Relaxed structures from a DFT study of RuH(PF3)3 adsorbed on Al-terminated RuAl(100)

They can include metastable forms and reference structures, such as a clean host or a free molecule. Learned potentials proposed many of the starting structures, and made any amorphous part.

A slab (Al72F9HP3Ru55), relaxed in rev-vdW-DF2 with the first 72 atoms held:
140
Lattice="12.6974 0 0 0 12.6974 0 0 0 27.5" pbc="T T F"
Al 0 0 6
Al 4.233 0 6
Al 8.465 0 6
Al 2.116 2.116 6
Al 6.349 2.116 6
Al 10.581 2.116 6
Al 0 4.233 6
Al 4.233 4.233 6
Al 8.465 4.233 6
Al 2.116 6.349 6
Al 6.349 6.349 6
Al 10.581 6.349 6
Al 0 8.465 6
Al 4.233 8.465 6
Al 8.465 8.465 6
Al 2.116 10.581 6
Al 6.349 10.581 6
Al 10.581 10.581 6
Ru 2.116 0 7.496
Ru 6.349 0 7.496
Ru 10.581 0 7.496
Ru 0 2.116 7.496
Ru 4.233 2.116 7.496
Ru 8.465 2.116 7.496
Ru 2.116 4.233 7.496
Ru 6.349 4.233 7.496
Ru 10.581 4.233 7.496
Ru 0 6.349 7.496
Ru 4.233 6.349 7.496
Ru 8.465 6.349 7.496
Ru 2.116 8.465 7.496
Ru 6.349 8.465 7.496
Ru 10.581 8.465 7.496
Ru 0 10.581 7.496
Ru 4.233 10.581 7.496
Ru 8.465 10.581 7.496
Al 0 0 8.993
Al 4.233 0 8.993
Al 8.465 0 8.993
Al 2.116 2.116 8.993
Al 6.349 2.116 8.993
Al 10.581 2.116 8.993
Al 0 4.233 8.993
Al 4.233 4.233 8.993
Al 8.465 4.233 8.993
Al 2.116 6.349 8.993
Al 6.349 6.349 8.993
Al 10.581 6.349 8.993
Al 0 8.465 8.993
Al 4.233 8.465 8.993
Al 8.465 8.465 8.993
Al 2.116 10.581 8.993
Al 6.349 10.581 8.993
Al 10.581 10.581 8.993
Ru 2.116 0 10.489
Ru 6.349 0 10.489
Ru 10.581 0 10.489
Ru 0 2.116 10.489
Ru 4.233 2.116 10.489
Ru 8.465 2.116 10.489
Ru 2.116 4.233 10.489
Ru 6.349 4.233 10.489
Ru 10.581 4.233 10.489
Ru 0 6.349 10.489
Ru 4.233 6.349 10.489
Ru 8.465 6.349 10.489
Ru 2.116 8.465 10.489
Ru 6.349 8.465 10.489
Ru 10.581 8.465 10.489
Ru 0 10.581 10.489
Ru 4.233 10.581 10.489
Ru 8.465 10.581 10.489
Al 0 0 11.963
Al 4.237 0.003 11.956
Al 8.459 0.002 11.954
Al 2.118 2.116 11.96
Al 6.349 2.116 11.963
Al 10.583 2.116 11.957
Al 0 4.232 11.963
Al 4.237 4.23 11.956
Al 8.459 4.23 11.954
Al 6.349 6.349 11.956
Al 2.112 6.356 11.956
Al 10.585 6.358 11.955
Al 0 8.465 11.968
Al 4.232 8.465 11.956
Al 8.465 8.465 11.957
Al 2.112 10.573 11.956
Al 6.349 10.581 11.956
Al 10.585 10.572 11.955
Ru 6.349 0 13.539
Ru 0.007 2.116 13.534
Ru 4.224 2.116 13.544
Ru 8.479 2.116 13.546
Ru 2.11 4.234 13.495
Ru 6.349 4.233 13.539
Ru 10.582 4.239 13.489
Ru 4.232 6.35 13.528
Ru 8.464 6.349 13.531
Ru 2.116 8.465 13.54
Ru 6.348 8.465 13.539
Ru 10.58 8.465 13.538
Ru 4.232 10.58 13.528
Ru 8.464 10.581 13.531
Ru 2.11 12.696 13.494
Ru 10.582 12.69 13.489
Ru 0 6.332 13.556
Ru 0 10.598 13.556
Al 4.208 0 14.771
Al 8.487 0.001 14.771
Al 2.111 2.116 14.825
Al 6.353 2.116 14.78
Al 10.612 2.116 14.794
Al 4.208 4.232 14.771
Al 8.486 4.231 14.771
Al 2.117 6.328 14.777
Al 6.347 6.345 14.78
Al 10.581 6.331 14.781
Al 4.228 8.465 14.782
Al 8.469 8.465 14.782
Al 12.696 8.465 14.782
Al 2.117 10.602 14.777
Al 6.347 10.585 14.78
Al 10.581 10.599 14.78
Al 12.686 0.031 14.853
Al 12.686 4.2 14.852
H 1.68 2.117 16.606
Ru 12.678 2.112 16.787
F 9.619 0.892 17.652
P 10.653 2.102 17.73
F 9.612 3.308 17.662
F 1.816 4.736 17.725
F 1.831 12.19 17.714
P 0.486 0.31 17.969
P 0.471 3.918 17.97
F 12.183 5.159 18.139
F 12.201 11.766 18.148
F 10.74 2.096 19.316
F 0.737 0.534 19.519
F 0.708 3.697 19.523

A slab (Al72F9HP3Ru55), relaxed in rev-vdW-DF2 with the first 72 atoms held:
140
Lattice="12.6974 0 0 0 12.6974 0 0 0 27.5" pbc="T T F"
Al 0 0 6
Al 4.233 0 6
Al 8.465 0 6
Al 2.116 2.116 6
Al 6.349 2.116 6
Al 10.581 2.116 6
Al 0 4.233 6
Al 4.233 4.233 6
Al 8.465 4.233 6
Al 2.116 6.349 6
Al 6.349 6.349 6
Al 10.581 6.349 6
Al 0 8.465 6
Al 4.233 8.465 6
Al 8.465 8.465 6
Al 2.116 10.581 6
Al 6.349 10.581 6
Al 10.581 10.581 6
Ru 2.116 0 7.496
Ru 6.349 0 7.496
Ru 10.581 0 7.496
Ru 0 2.116 7.496
Ru 4.233 2.116 7.496
Ru 8.465 2.116 7.496
Ru 2.116 4.233 7.496
Ru 6.349 4.233 7.496
Ru 10.581 4.233 7.496
Ru 0 6.349 7.496
Ru 4.233 6.349 7.496
Ru 8.465 6.349 7.496
Ru 2.116 8.465 7.496
Ru 6.349 8.465 7.496
Ru 10.581 8.465 7.496
Ru 0 10.581 7.496
Ru 4.233 10.581 7.496
Ru 8.465 10.581 7.496
Al 0 0 8.993
Al 4.233 0 8.993
Al 8.465 0 8.993
Al 2.116 2.116 8.993
Al 6.349 2.116 8.993
Al 10.581 2.116 8.993
Al 0 4.233 8.993
Al 4.233 4.233 8.993
Al 8.465 4.233 8.993
Al 2.116 6.349 8.993
Al 6.349 6.349 8.993
Al 10.581 6.349 8.993
Al 0 8.465 8.993
Al 4.233 8.465 8.993
Al 8.465 8.465 8.993
Al 2.116 10.581 8.993
Al 6.349 10.581 8.993
Al 10.581 10.581 8.993
Ru 2.116 0 10.489
Ru 6.349 0 10.489
Ru 10.581 0 10.489
Ru 0 2.116 10.489
Ru 4.233 2.116 10.489
Ru 8.465 2.116 10.489
Ru 2.116 4.233 10.489
Ru 6.349 4.233 10.489
Ru 10.581 4.233 10.489
Ru 0 6.349 10.489
Ru 4.233 6.349 10.489
Ru 8.465 6.349 10.489
Ru 2.116 8.465 10.489
Ru 6.349 8.465 10.489
Ru 10.581 8.465 10.489
Ru 0 10.581 10.489
Ru 4.233 10.581 10.489
Ru 8.465 10.581 10.489
Al 0 0.002 11.949
Al 2.114 2.116 11.948
Al 6.345 2.115 11.946
Al 4.235 4.233 11.949
Al 2.119 6.35 11.942
Al 0.001 8.468 11.946
Al 10.581 10.579 11.95
Al 8.464 12.694 11.942
Al 10.585 2.127 11.954
Al 12.686 4.229 11.954
Al 8.471 4.26 11.986
Al 6.366 6.338 11.985
Al 10.554 6.342 11.986
Al 8.475 8.448 11.985
Al 4.238 8.47 11.96
Al 2.121 10.58 11.952
Al 6.344 10.576 11.959
Al 4.233 12.692 11.952
Ru 2.115 0.001 13.519
Ru 10.584 0 13.521
Ru 0 2.116 13.52
Ru 4.224 2.112 13.515
Ru 8.465 2.098 13.495
Ru 2.116 4.23 13.521
Ru 6.352 4.227 13.523
Ru 0.018 6.349 13.495
Ru 4.222 6.358 13.512
Ru 2.126 8.466 13.526
Ru 6.358 8.456 13.513
Ru 10.586 8.461 13.524
Ru 0.004 10.589 13.516
Ru 4.244 10.57 13.535
Ru 8.456 10.592 13.512
Ru 6.347 12.688 13.525
Ru 10.569 4.244 13.57
Ru 8.462 6.352 13.808
Al 6.338 2.103 14.745
Al 0.013 8.475 14.746
Al 0.001 0.003 14.771
Al 8.464 0 14.766
Al 2.114 2.115 14.771
Al 10.58 2.116 14.768
Al 0 4.233 14.768
Al 4.239 4.234 14.759
Al 2.116 6.349 14.766
Al 4.224 8.464 14.827
Al 2.127 10.582 14.764
Al 6.351 10.59 14.826
Al 10.58 10.575 14.76
Al 4.232 12.687 14.764
Al 8.441 4.101 14.856
Al 6.221 6.313 14.873
Al 10.712 6.371 14.857
Al 8.501 8.593 14.874
H 8.677 6.137 15.495
F 4.528 8.566 16.839
F 6.258 10.292 16.836
F 8.151 3.908 16.921
F 10.906 6.648 16.916
Ru 7.68 7.133 16.899
P 6.217 8.604 17.374
P 7.337 5.179 17.773
P 9.635 7.458 17.777
F 5.973 4.368 17.904
F 10.454 8.816 17.925
F 5.75 9.076 18.813
F 7.928 4.697 19.162
F 10.114 6.846 19.159

A slab (Al72F9HP3Ru55), relaxed in rev-vdW-DF2 with the first 72 atoms held:
140
Lattice="12.6974 0 0 0 12.6974 0 0 0 27.5" pbc="T T F"
Al 0 0 6
Al 4.233 0 6
Al 8.465 0 6
Al 2.116 2.116 6
Al 6.349 2.116 6
Al 10.581 2.116 6
Al 0 4.233 6
Al 4.233 4.233 6
Al 8.465 4.233 6
Al 2.116 6.349 6
Al 6.349 6.349 6
Al 10.581 6.349 6
Al 0 8.465 6
Al 4.233 8.465 6
Al 8.465 8.465 6
Al 2.116 10.581 6
Al 6.349 10.581 6
Al 10.581 10.581 6
Ru 2.116 0 7.496
Ru 6.349 0 7.496
Ru 10.581 0 7.496
Ru 0 2.116 7.496
Ru 4.233 2.116 7.496
Ru 8.465 2.116 7.496
Ru 2.116 4.233 7.496
Ru 6.349 4.233 7.496
Ru 10.581 4.233 7.496
Ru 0 6.349 7.496
Ru 4.233 6.349 7.496
Ru 8.465 6.349 7.496
Ru 2.116 8.465 7.496
Ru 6.349 8.465 7.496
Ru 10.581 8.465 7.496
Ru 0 10.581 7.496
Ru 4.233 10.581 7.496
Ru 8.465 10.581 7.496
Al 0 0 8.993
Al 4.233 0 8.993
Al 8.465 0 8.993
Al 2.116 2.116 8.993
Al 6.349 2.116 8.993
Al 10.581 2.116 8.993
Al 0 4.233 8.993
Al 4.233 4.233 8.993
Al 8.465 4.233 8.993
Al 2.116 6.349 8.993
Al 6.349 6.349 8.993
Al 10.581 6.349 8.993
Al 0 8.465 8.993
Al 4.233 8.465 8.993
Al 8.465 8.465 8.993
Al 2.116 10.581 8.993
Al 6.349 10.581 8.993
Al 10.581 10.581 8.993
Ru 2.116 0 10.489
Ru 6.349 0 10.489
Ru 10.581 0 10.489
Ru 0 2.116 10.489
Ru 4.233 2.116 10.489
Ru 8.465 2.116 10.489
Ru 2.116 4.233 10.489
Ru 6.349 4.233 10.489
Ru 10.581 4.233 10.489
Ru 0 6.349 10.489
Ru 4.233 6.349 10.489
Ru 8.465 6.349 10.489
Ru 2.116 8.465 10.489
Ru 6.349 8.465 10.489
Ru 10.581 8.465 10.489
Ru 0 10.581 10.489
Ru 4.233 10.581 10.489
Ru 8.465 10.581 10.489
Al 0 0 11.957
Al 4.233 0 11.968
Al 8.464 0 11.956
Al 2.12 2.107 11.955
Al 6.344 2.108 11.956
Al 10.581 2.116 11.956
Al 4.233 4.233 11.963
Al 8.469 4.235 11.956
Al 12.691 4.235 11.954
Al 2.118 6.349 11.957
Al 6.35 6.349 11.96
Al 10.582 6.349 11.963
Al 4.233 8.464 11.963
Al 8.469 8.462 11.956
Al 12.691 8.463 11.954
Al 2.12 10.591 11.956
Al 6.344 10.589 11.956
Al 10.581 10.581 11.956
Ru 2.115 0 13.538
Ru 6.348 0 13.54
Ru 10.581 0 13.54
Ru -0.001 2.116 13.531
Ru 8.465 2.115 13.528
Ru 2.117 4.226 13.49
Ru 6.342 4.231 13.494
Ru 10.581 4.232 13.538
Ru 0.015 6.349 13.545
Ru 4.24 6.349 13.535
Ru 8.456 6.349 13.544
Ru 2.118 8.472 13.49
Ru 6.342 8.467 13.494
Ru 10.581 8.465 13.538
Ru -0.001 10.582 13.531
Ru 8.465 10.582 13.528
Ru 4.232 2.133 13.555
Ru 4.232 10.564 13.555
Al 0.004 0 14.782
Al 4.231 0 14.782
Al 8.461 0 14.782
Al 2.116 2.134 14.78
Al 6.349 2.137 14.777
Al 10.58 2.12 14.78
Al 0.021 4.234 14.771
Al 8.441 4.233 14.771
Al 2.148 6.349 14.794
Al 6.343 6.349 14.825
Al 10.586 6.349 14.78
Al 0.021 8.464 14.771
Al 8.441 8.465 14.771
Al 2.116 10.564 14.78
Al 6.35 10.56 14.776
Al 10.58 10.577 14.78
Al 4.221 4.264 14.852
Al 4.222 8.434 14.853
H 5.915 6.344 16.605
Ru 4.216 6.351 16.787
F 6.053 3.729 17.725
F 1.149 5.158 17.661
P 2.192 6.361 17.731
F 1.159 7.574 17.655
F 6.076 8.956 17.721
P 4.705 4.543 17.969
P 4.724 8.152 17.97
F 3.721 3.3 18.132
F 3.75 9.402 18.138
F 2.279 6.366 19.317
F 4.937 4.76 19.523
F 4.961 7.932 19.522

A slab (Al72F9HP3Ru55), relaxed in rev-vdW-DF2 with the first 72 atoms held:
140
Lattice="12.6974 0 0 0 12.6974 0 0 0 27.5" pbc="T T F"
Al 0 0 6
Al 4.233 0 6
Al 8.465 0 6
Al 2.116 2.116 6
Al 6.349 2.116 6
Al 10.581 2.116 6
Al 0 4.233 6
Al 4.233 4.233 6
Al 8.465 4.233 6
Al 2.116 6.349 6
Al 6.349 6.349 6
Al 10.581 6.349 6
Al 0 8.465 6
Al 4.233 8.465 6
Al 8.465 8.465 6
Al 2.116 10.581 6
Al 6.349 10.581 6
Al 10.581 10.581 6
Ru 2.116 0 7.496
Ru 6.349 0 7.496
Ru 10.581 0 7.496
Ru 0 2.116 7.496
Ru 4.233 2.116 7.496
Ru 8.465 2.116 7.496
Ru 2.116 4.233 7.496
Ru 6.349 4.233 7.496
Ru 10.581 4.233 7.496
Ru 0 6.349 7.496
Ru 4.233 6.349 7.496
Ru 8.465 6.349 7.496
Ru 2.116 8.465 7.496
Ru 6.349 8.465 7.496
Ru 10.581 8.465 7.496
Ru 0 10.581 7.496
Ru 4.233 10.581 7.496
Ru 8.465 10.581 7.496
Al 0 0 8.993
Al 4.233 0 8.993
Al 8.465 0 8.993
Al 2.116 2.116 8.993
Al 6.349 2.116 8.993
Al 10.581 2.116 8.993
Al 0 4.233 8.993
Al 4.233 4.233 8.993
Al 8.465 4.233 8.993
Al 2.116 6.349 8.993
Al 6.349 6.349 8.993
Al 10.581 6.349 8.993
Al 0 8.465 8.993
Al 4.233 8.465 8.993
Al 8.465 8.465 8.993
Al 2.116 10.581 8.993
Al 6.349 10.581 8.993
Al 10.581 10.581 8.993
Ru 2.116 0 10.489
Ru 6.349 0 10.489
Ru 10.581 0 10.489
Ru 0 2.116 10.489
Ru 4.233 2.116 10.489
Ru 8.465 2.116 10.489
Ru 2.116 4.233 10.489
Ru 6.349 4.233 10.489
Ru 10.581 4.233 10.489
Ru 0 6.349 10.489
Ru 4.233 6.349 10.489
Ru 8.465 6.349 10.489
Ru 2.116 8.465 10.489
Ru 6.349 8.465 10.489
Ru 10.581 8.465 10.489
Ru 0 10.581 10.489
Ru 4.233 10.581 10.489
Ru 8.465 10.581 10.489
Al 4.24 0.005 11.956
Al 8.457 0.005 11.956
Al 2.116 2.116 11.963
Al 6.349 2.116 11.968
Al 10.582 2.116 11.963
Al 0 4.231 11.957
Al 4.242 4.228 11.955
Al 8.456 4.228 11.956
Al 6.349 6.349 11.957
Al 2.114 6.355 11.954
Al 10.583 6.355 11.954
Al 0 8.464 11.963
Al 4.233 8.465 11.956
Al 8.465 8.465 11.956
Al 2.114 10.577 11.956
Al 6.349 10.582 11.956
Al 10.584 10.577 11.956
Al 0 12.696 11.96
Ru 2.118 0.006 13.494
Ru 6.349 0 13.54
Ru 10.58 0.006 13.494
Ru 0 2.109 13.535
Ru 2.123 4.231 13.489
Ru 6.349 4.233 13.538
Ru 10.575 4.231 13.49
Ru 0 6.334 13.545
Ru 4.233 6.349 13.531
Ru 8.464 6.349 13.531
Ru 2.116 8.465 13.538
Ru 6.349 8.465 13.54
Ru 10.581 8.465 13.538
Ru 0 10.59 13.544
Ru 4.234 10.581 13.528
Ru 8.464 10.581 13.528
Ru 4.216 2.116 13.555
Ru 8.482 2.116 13.555
Al 0 0.005 14.825
Al 4.212 -0.001 14.777
Al 8.486 -0.001 14.777
Al 6.349 2.117 14.782
Al 0 4.201 14.794
Al 4.215 4.233 14.78
Al 8.483 4.233 14.78
Al 2.115 6.327 14.771
Al 6.349 6.345 14.782
Al 10.583 6.327 14.771
Al 0 8.46 14.78
Al 4.229 8.466 14.78
Al 8.469 8.466 14.78
Al 2.116 10.605 14.771
Al 6.349 10.585 14.782
Al 10.581 10.606 14.771
Al 2.085 2.127 14.853
Al 10.613 2.127 14.853
H 0.001 0.434 16.605
Ru 0.002 2.133 16.787
F 2.614 0.282 17.722
F 10.084 0.286 17.723
P 0.004 4.157 17.731
F 1.212 5.194 17.657
F 11.494 5.195 17.659
P 1.806 1.633 17.969
P 10.894 1.636 17.969
F 3.053 2.611 18.134
F 9.648 2.616 18.135
F 0.005 4.07 19.317
F 1.588 1.398 19.522
F 11.113 1.401 19.522
